Relaxed structures: amorphous Ta50Pb45Ti5 oxide

A learned potential made each cell by melting and quenching, and DFT then relaxed it at 0 K.

A cell of the glass, with its volume free (O65Pb16Ta18Ti2), relaxed in r2SCAN+rVV10:
101
Lattice="11.7563 0 0 0 11.7563 0 0 0 11.7563" pbc="T T T"
O 0.881 1.035 0.252
Ta 8.256 1.834 0.396
O 3.95 1.747 0.466
O 11.614 3.496 0.504
O 5.337 3.82 0.645
Pb 4.205 6.772 0.652
O 2.295 8.757 0.676
O 6.485 6.965 0.839
Ta 2.597 0.394 0.886
O 9.503 8.327 0.906
O 7.356 0.568 1.367
Ta 7.609 8.317 1.44
O 8.944 3.144 1.505
O 2.446 4.073 1.532
Pb 11.618 7.439 1.495
O 3.96 10.881 1.572
Pb 11.127 11.563 1.738
O 10.365 5.592 1.775
Ta 4.099 3.13 1.941
Pb 7.129 5.013 2.018
O 1.529 10.92 2.091
O 6.669 9.705 2.171
Ta 10.684 3.894 2.355
O 2.589 1.607 2.496
O 4.167 8.055 2.605
O 11.579 2.034 2.738
Ta 2.941 9.547 2.681
O 4.918 4.769 2.959
O 5.316 2.205 3.139
O 8.08 7.397 3.094
Pb 6.35 0.223 3.434
O 0.508 4.393 3.439
O 1.64 8.298 3.629
Ta 1.411 2.705 3.654
O 10.751 7.754 3.853
O 8.217 1.44 4.016
O 9.581 3.869 3.976
O 3.238 3.392 4.136
O 3.683 10.233 4.219
O 6.976 4.44 4.366
Pb 3.037 6.3 4.421
Pb 5.662 8.893 4.47
Ta 5.164 3.687 4.702
Ta 8.965 7.742 4.825
O 0.179 10.237 4.762
Ta 8.174 3.016 4.957
Ta 0.337 8.393 5.101
O 8.405 9.463 5.052
Pb 9.795 11.493 5.16
O 1.039 1.983 5.273
O 6.278 2.469 5.696
O 7.885 6.66 5.808
O 4.253 7.694 5.904
O 1.392 6.913 5.968
O 4.588 4.787 6.079
Pb 1.444 11.653 6.093
O 10.446 7.78 6.278
O 8.986 2.911 6.645
O 11.142 0.124 6.895
O 8.194 11.527 6.943
O 0.95 9.115 6.993
O 5.974 9.47 7.044
Pb 6.945 5.285 7.478
Pb 10.886 3.938 7.725
Ta 4.695 8.112 7.686
Ta 1.428 7.517 7.935
O 8.458 8.436 7.94
Ta 7.602 10.132 7.989
Ti 9.871 7.212 8.099
O 9.237 5.574 8.189
O 3.161 6.743 8.215
Pb 4.463 11.725 8.15
Pb 3.363 4.314 8.256
O 11.737 6.45 8.286
Pb 8.013 1.78 8.463
O 5.934 7.028 8.453
O 3.676 9.453 8.658
Pb 11.403 10.667 8.717
O 6.357 11.016 9.148
O 5.398 4.13 9.199
O 0.443 0.875 9.403
O 9.99 2.64 9.403
O 8.96 10.545 9.456
O 4.619 1.569 9.64
O 1.438 8.457 9.643
O 0.762 3.526 9.917
O 10.159 7.903 9.851
Ta 11.456 2.043 10.57
Ti 5.047 3.019 10.574
O 3.249 4.051 10.661
Ta 2.814 9.263 10.708
O 7.064 2.432 10.859
Ta 9.523 9.303 10.891
O 2.812 11.133 10.893
O 4.559 8.64 11.024
O 7.628 9.337 11.438
O 9.869 1.113 11.523
O 10.957 10.265 11.499
Ta 1.555 4.345 11.557
O 1.243 6.099 11.553
Pb 5.82 10.791 11.566

A cell of the glass, with its volume free (O65Pb16Ta18Ti2), relaxed in r2SCAN+rVV10:
101
Lattice="11.5798 0 0 0 11.5798 0 0 0 11.5798" pbc="T T T"
O 2.21 10.742 0.029
O 4.022 5.358 0.069
O 2.207 7.446 0.067
Pb 1.619 4.991 0.577
Ti 8.061 5.881 0.727
Pb 7.861 9.467 0.664
Ta 3.898 10.764 0.873
O 1.79 2.581 1.053
Ta 10.262 0.142 1.261
O 4.695 2.961 1.254
O 9.121 4.696 1.423
Pb 1.004 9.17 1.506
O 9.619 1.967 1.616
O 6.345 5.131 1.556
O 4.694 7.531 1.655
O 5.659 10.176 1.857
O 8.099 7.227 1.951
O 3.475 0.645 2.065
Pb 6.381 1.504 2.128
O 0.259 11.445 2.124
O 3.251 9.537 2.274
O 8.996 10.844 2.342
Ta 3.085 2.535 2.431
O 2.898 4.514 2.71
Ta 5.107 8.767 3.055
O 0.145 4.879 3.167
O 7.294 3.305 3.303
Pb 9.722 3.489 3.302
Ta 6.467 4.967 3.489
O 9.881 8.254 3.5
O 4.682 2.278 3.683
O 7.08 9.247 3.712
O 6.052 7.032 3.842
Ta 8.055 7.634 3.901
O 1.984 2.574 4.046
Ta 1.571 4.489 4.215
O 8.111 5.638 4.225
O 0.958 8.998 4.18
Pb 2.365 10.98 4.412
Pb 8.275 11.304 4.473
O 4.346 9.482 4.638
O 5.284 4.499 4.866
Ta 10.971 8.618 4.999
O 2.398 5.971 5.149
O 10.344 10.557 5.109
Ta 4.828 2.458 5.585
O 11.361 6.821 5.612
O 8.711 7.755 5.759
O 3.777 1 5.937
O 6.499 1.736 5.862
O 0.714 4.236 6.002
O 7.536 9.944 6.312
O 10.925 1.423 6.354
Pb 9.577 5.644 6.529
Pb 5.324 10.785 6.466
O 1.29 10.725 6.613
Pb 4.964 5.962 6.749
Ta 1.334 6.222 6.822
Ta 11.066 11.247 6.861
O 10.618 9.029 7.033
O 4.579 3.61 7.155
O 1.784 7.897 7.366
Ta 8.661 9.082 7.514
Pb 7.483 2.689 7.715
O 9.23 11.046 7.727
Pb 0.036 3.028 7.789
O 2.771 5.344 7.847
O 2.188 2.298 8.014
O 6.935 5.4 8.064
O 11.528 5.772 8.11
O 4.314 9.575 8.137
O 6.895 8.162 8.237
O 9.145 7.108 8.271
Pb 2.063 9.723 8.574
O 6.013 1.407 8.714
Ta 3.157 3.69 8.728
O 11.413 11.385 8.844
O 8.543 1.262 9.358
Ta 7.576 6.568 9.396
Ta 5.427 8.843 9.494
O 9.104 9.4 9.473
O 4.429 7.201 9.633
Pb 10.927 7.434 9.665
O 6.501 10.466 9.76
Ta 9.697 11.281 9.789
O 4.665 3.431 9.911
O 1.9 3.976 10.084
Ta 6.635 0.732 10.328
Pb 1.473 1.263 10.74
O 6.978 5.105 10.731
O 9.098 6.363 10.719
O 6.735 7.712 10.707
O 10.732 1.099 10.998
O 4.446 9.267 11.134
Pb 9.257 2.982 11.15
O 8.241 0.063 11.378
O 5.075 0.407 11.435
O 6.869 2.491 11.416
Ta 5.446 4.097 11.498
Ti 3.935 7.284 11.53
O 10.39 10.277 11.483

A cell of the glass, with its volume free (O63Pb16Ta18Ti), relaxed in r2SCAN+rVV10:
98
Lattice="11.7037 0 0 0 11.7037 0 0 0 11.7037" pbc="T T T"
Pb 5.41 1.284 0.016
O 6.559 9.012 0.277
O 4.086 9.061 0.315
Pb 2.375 10.789 0.303
O 10.424 0.615 0.436
Ti 9.838 7.544 0.512
Pb 8.192 10.7 0.497
O 9.053 3.598 0.74
Pb 3.97 6.301 0.69
O 11.569 7.049 1.046
O 8.339 6.551 1.088
Pb 7.127 4.434 1.318
O 5.466 11.282 1.465
Ta 5.321 9.438 1.884
Pb 11.018 4.347 1.958
O 9.362 8.572 2.11
O 1.335 2.946 2.159
O 2.484 6.532 2.284
O 5.812 7.454 2.359
Pb 10.824 11.173 2.412
O 0.99 9.25 2.54
Ta 0.885 7.339 2.643
Ta 7.755 7.635 2.728
O 2.056 11.664 2.845
O 7.034 9.547 2.852
O 3.77 9.435 2.95
O 8.909 0.572 3.349
O 7.676 5.558 3.262
Ta 1.868 1.736 3.437
O 3.793 2.059 3.393
O 6.674 3.082 3.363
O 9.589 3.403 3.628
O 11.538 1.339 3.813
O 11.512 6.374 3.778
Ta 2.215 9.979 4.002
Ta 5.473 1.965 4.277
O 6.102 0.284 4.463
Ta 9.648 1.721 4.61
O 8.075 7.722 4.559
O 1.867 8.089 4.617
Ta 8.149 4.349 4.672
Pb 7.913 10.451 4.796
O 0.777 10.766 5.011
Pb 5.598 6.662 5.235
O 3.517 10.503 5.271
O 1.801 1.761 5.387
O 8.172 2.508 5.622
O 10.096 0.087 5.724
O 9.363 5.239 5.71
O 3.41 5.78 5.742
Pb 10.321 7.27 5.692
O 6.605 4.637 5.78
Ta 0.242 0.653 6.001
O 5.059 2.625 5.979
O 10.947 2.358 6.185
Ta 2.213 7.15 6.295
O 4.071 8.276 6.588
O 6.491 10.261 6.634
O 0.759 6.117 6.686
Ta 4.678 10.305 6.798
Pb 3.007 3.837 7.087
O 1.524 8.843 7.254
Ta 6.368 3.356 7.428
O 4.264 0.184 7.533
O 5.924 6.521 7.643
O 0.673 11.692 7.687
Pb 10.143 3.751 7.902
O 10.247 6.908 8.052
O 6.669 1.7 8.158
O 7.882 4.255 8.198
O 2.849 6.587 8.297
Pb 8.127 0.101 8.433
O 4.929 3.984 8.384
Ta 4.528 7.439 8.368
O 10.366 9.849 8.4
O 4.685 9.428 8.638
Ta 0.608 9.785 8.56
O 7.875 8.147 9.016
Pb 2.769 0.893 9.071
Pb 0.459 6.093 9.234
Ta 9.69 8.232 9.306
O 1.63 3.26 9.404
O 9.675 2.043 9.461
Pb 7.347 6.021 9.664
O 0.258 8.307 9.701
O 1.768 10.599 9.782
O 6.896 10.716 10.107
O 5.136 7.558 10.159
Ta 5.404 9.622 10.513
O 9.784 6.62 10.553
O 4.327 11.246 10.647
Ta 1.594 3.175 11.246
O 9.665 9.071 11.158
Ta 9.573 2.072 11.34
O 7.815 1.348 11.454
O 2.579 1.585 11.529
O 11.411 3.153 11.517
O 2.399 4.777 11.685

A cell of the glass, with its volume free (O65Pb16Ta18Ti2), relaxed in r2SCAN+rVV10:
101
Lattice="11.7284 0 0 0 11.7284 0 0 0 11.7284" pbc="T T T"
O 9.962 4.585 0.032
Ta 10.473 2.855 0.126
Ta 2.559 6.487 0.099
O 9.809 11.122 0.083
O 7.292 6.643 0.262
O 0.673 6.874 0.324
O 2.362 4.475 0.478
O 2.886 1.704 0.628
O 4.461 5.981 0.713
O 3.51 10.77 0.697
Ti 11.526 10.572 0.784
O 0.386 2.691 1.194
O 10.669 8.73 1.256
O 1.29 9.576 1.466
O 9.351 2.409 1.599
Pb 4.43 3.634 1.585
Ta 6.138 6.756 1.649
Ta 3.333 9.115 1.648
O 5.07 8.385 1.763
Pb 8.776 0.217 2.048
O 2.365 7.354 2.153
Ta 0.355 7.812 2.225
O 11.089 11.418 2.336
Pb 1.954 0.381 2.537
Pb 8.905 4.626 2.583
O 6.215 5.079 2.589
O 11.252 6.235 2.803
O 7.4 7.522 2.92
Pb 0.813 4.336 3.162
O 3.362 10.083 3.286
O 3.742 1.429 3.789
O 8.666 10.063 3.893
O 0.425 8.636 3.953
O 10.533 3.601 4.154
Pb 5.762 11.517 4.208
Ta 7.662 8.628 4.442
O 5.95 9.361 4.395
O 7.818 3.382 4.521
O 1.524 2.579 4.819
Pb 5.702 4.312 4.842
Pb 10.932 10.699 4.755
O 9.157 7.365 5.093
O 1.603 11.619 5.054
O 9.408 1.053 5.399
O 0.914 5.127 5.448
Pb 2.76 9.516 5.402
Ta 2.946 1.213 5.457
Ta 9.354 3.035 5.529
O 6.686 6.135 5.657
Pb 11.701 7.237 5.851
O 4.096 11.483 6.023
O 6.811 0.047 6.303
O 4.045 2.672 6.356
Ta 1.006 3.512 6.375
O 9.127 4.861 6.491
O 4.165 6.071 6.453
O 7.251 8.332 6.454
Ta 8.425 6.614 6.701
O 4.667 8.881 6.845
O 9.13 10.304 6.753
O 11.041 3.025 6.885
Ta 8.457 0.392 7.049
Ta 5.58 7.272 7.045
O 1.955 1.817 7.28
O 8.572 2.366 7.296
O 0.027 9.611 7.37
O 1.798 7.173 7.491
O 2.06 4.28 7.827
O 9.687 7.622 7.848
Pb 5.251 10.875 7.96
Ta 3.078 5.998 8.124
Ta 3.6 2.756 8.244
O 7.101 6.46 8.174
Ta 10.12 9.474 8.279
O 5.151 1.792 8.628
O 9.994 11.649 8.595
O 4.324 4.395 8.778
O 4.614 7.056 8.752
O 7.49 0.535 8.856
Pb 9.36 3.755 8.9
Pb 0.507 0.912 9.049
Pb 1.653 8.948 9.281
O 2.642 11.126 9.359
O 7.294 3.33 9.639
O 8.598 9.815 9.671
O 2.689 2.063 9.912
O 2.449 6.126 9.989
O 11.147 9.145 9.954
Pb 6.097 5.403 10.132
Ta 8.828 11.614 10.228
Ta 6.311 1.83 10.275
O 9.717 1.79 10.416
O 0.271 2.991 10.411
O 4.947 0.361 10.634
Ta 3.147 0.243 10.984
Pb 10.123 7.379 11.212
O 7.468 0.71 11.381
O 5.48 2.975 11.488
O 3.134 8.262 11.517
O 0.942 11.646 11.486
Ti 1.696 2.934 11.569

A cell of the glass, with its volume free (O66Pb17Ta18Ti2), relaxed in r2SCAN+rVV10:
103
Lattice="11.8546 0 0 0 11.8546 0 0 0 11.8546" pbc="T T T"
Pb 9.357 5.699 0.127
O 3.799 7.564 0.088
Ta 4.051 5.268 0.157
Pb 0.899 2.041 0.373
O 3.933 3.441 0.4
Ti 11.448 8.758 0.478
O 7.565 7.009 0.632
O 2.276 5.621 0.911
O 7.42 10.061 1.015
Pb 8.545 0.577 1.457
Ta 2.219 7.555 1.452
O 4.806 11.018 1.517
O 0.287 7.448 1.724
O 1.256 0.118 1.791
O 2.616 9.424 1.848
O 6.174 1.899 1.858
O 4.864 5.851 1.896
O 10.926 9.87 1.882
O 11.617 3.297 1.972
O 7.14 4.645 2.191
Ta 6.688 6.531 2.164
Ta 6.219 10.152 2.417
O 5.95 8.271 2.737
Ti 11.7 11.312 2.674
O 10.478 0.771 2.77
O 8.627 2.508 2.921
Ta 6.703 3.054 3.205
Pb 3.047 11.197 3.167
Ta 10.498 2.766 3.316
O 2.539 7.133 3.253
O 7.469 11.284 3.368
Pb 3.141 4.851 3.493
O 8.01 6.676 3.59
O 5.049 3.6 3.961
O 10.009 4.45 4.111
Pb 0.272 7.726 4.213
O 5.328 10.485 4.291
O 0.545 10.862 4.319
O 6.712 1.653 4.712
O 11.348 2.118 4.868
O 7.448 4.187 5.019
Ta 8.699 5.61 5.019
Ta 6.646 11.687 5.253
Pb 4.72 8.351 5.362
O 3.772 5.81 5.45
O 10.437 6.588 5.49
O 2.626 9.451 5.519
Pb 1.486 2.676 5.728
O 1.076 6.045 5.745
Ta 1.153 10.363 6.137
O 8.269 11.472 6.121
Pb 5.661 3.227 6.313
O 7.855 6.749 6.381
O 11.589 9.161 6.39
O 1.412 0.444 6.546
O 5.494 0.47 6.664
Pb 9.694 2.458 6.71
O 6.134 9.793 6.773
O 9.378 4.784 6.93
Pb 9.094 9.484 6.88
O 11.736 3.788 6.996
Ta 11.334 5.641 6.958
Ta 2.691 6.067 6.956
O 3.594 7.56 7.605
O 2.38 2.243 7.823
O 3.25 4.492 7.779
O 1.376 10.391 8.104
O 6.493 5.271 8.238
O 0.995 6.139 8.178
Ta 8.338 6.206 8.184
Ta 5.47 10.883 8.154
O 7.433 2.777 8.345
O 10.26 6.674 8.295
O 3.669 11.28 8.38
Ta 2.038 0.437 8.495
O 10.064 10.382 8.761
O 9.753 1.411 8.925
O 7.698 7.771 8.902
Pb 11.76 8.816 9.017
O 6.608 0.221 9.085
O 0.424 0.584 9.448
Ta 2.97 3.307 9.372
Pb 5.172 7.381 9.384
Ta 7.977 1.39 9.587
O 4.95 3.183 9.598
O 5.505 9.658 9.622
Ta 6.636 4.119 9.765
O 8.42 5.102 9.911
O 2.914 1.425 10.032
O 1.273 3.589 10.122
O 3.219 5.287 10.234
Ta 10.622 11.805 10.205
Pb 0.921 5.757 10.515
O 8.66 11.766 10.711
Pb 8.165 9.278 10.836
O 7.384 2.594 10.945
O 5.836 5.254 11.089
O 11.293 10.248 11.068
O 10.166 7.771 11.508
O 1.303 8.431 11.545
Pb 3.348 9.818 11.5
O 10.781 1.085 11.701
Pb 5.052 1.486 11.814

A cell of the glass, with its volume free (O65Pb16Ta18Ti2), relaxed in r2SCAN+rVV10:
101
Lattice="11.8565 0 0 0 11.8565 0 0 0 11.8565" pbc="T T T"
O 1.521 10.876 0.082
Pb 4.463 2.157 0.249
O 2.404 4.839 0.214
O 7.078 0.329 0.302
O 11.403 1.211 0.336
Ta 7.676 4.416 0.344
Ta 3.246 10.241 0.417
Pb 9.421 11.334 0.447
O 9.393 3.605 0.582
Pb 11.812 5.727 0.679
O 8.545 9.038 0.822
Ta 3.03 6.558 0.937
O 4.281 11.517 1.281
O 3.287 8.59 1.362
O 8.532 6.174 1.572
O 6.545 4.332 1.83
O 4.545 6.017 1.93
O 10.895 7.669 1.921
Ta 9.01 7.954 2.168
O 1.673 6.508 2.271
Pb 6.382 11.324 2.368
O 9.204 11.843 2.646
O 4.419 2.93 2.931
Ti 5.154 4.55 3.127
Pb 9.924 4.912 3.117
Pb 5.289 7.975 3.239
Pb 0.699 8.224 3.449
O 7.591 8.325 3.503
Pb 1.701 3.668 3.569
O 9.895 9.286 3.674
O 8.463 3.48 4.048
O 3.388 5.026 4.11
O 5.66 0.689 4.161
O 11.269 2.279 4.242
O 5.805 6.033 4.329
Ta 9.735 11.209 4.307
O 9.178 6.59 4.584
O 2.729 1.803 4.701
O 0.101 6.531 4.779
Ta 4.617 2.011 4.902
O 11.447 11.408 4.902
O 5.449 3.795 5.072
O 3.931 7.642 5.058
O 8.872 0.915 5.243
Ta 9.75 2.626 5.171
Ta 8.633 8.417 5.249
O 8.411 10.31 5.493
O 10.169 4.527 5.687
Ta 4.216 5.671 5.729
O 1.102 3.808 5.83
Pb 7.449 5.22 5.844
Pb 0.907 1.297 6.014
Ta 10.754 6.284 6.15
O 7.311 7.875 6.378
O 10.219 8.163 6.36
O 2.052 9.71 6.507
O 4.888 1.613 6.729
O 2.591 6.455 6.665
Ta 3.375 8.497 6.697
O 3.558 4.204 6.909
O 10.272 2.391 7.04
O 4.952 9.473 6.971
Pb 7.169 11.753 6.953
O 5.464 6.1 7.132
Ta 1.688 4.706 7.34
O 0.064 5.801 7.55
O 9.14 6.072 7.784
Pb 0.1 10.185 7.906
O 9.526 11.699 7.936
Pb 6.156 7.96 8.345
Pb 5.325 3.357 8.357
Ta 9.636 1.519 8.582
O 7.689 1.834 8.555
O 1.584 3.249 8.579
O 3.568 7.995 8.557
Pb 3.975 11.432 8.747
O 1.674 11.666 9.074
O 2.003 5.565 9.334
O 0.934 8.52 9.314
O 6.999 11.167 9.424
Ta 9.391 5.501 9.517
O 11.342 1.596 9.602
O 9.753 3.679 9.556
Ta 2.339 7.311 9.85
O 5.17 1.279 10.022
O 3.967 3.715 10.193
O 11.268 10.902 10.225
Ta 7.023 0.891 10.329
Ta 2.113 3.62 10.425
O 10.634 6.486 10.432
Ti 0.723 0.201 10.566
O 9.043 1.355 10.631
O 7.84 5.609 10.645
O 3.925 10.044 10.6
O 2.142 1.858 11.068
O 0.164 3.802 11.076
O 3.811 7.054 11.051
Pb 11.364 8.751 11.148
Ta 10.615 2.55 11.236
O 6.887 3.048 11.264
O 1.372 7.35 11.61
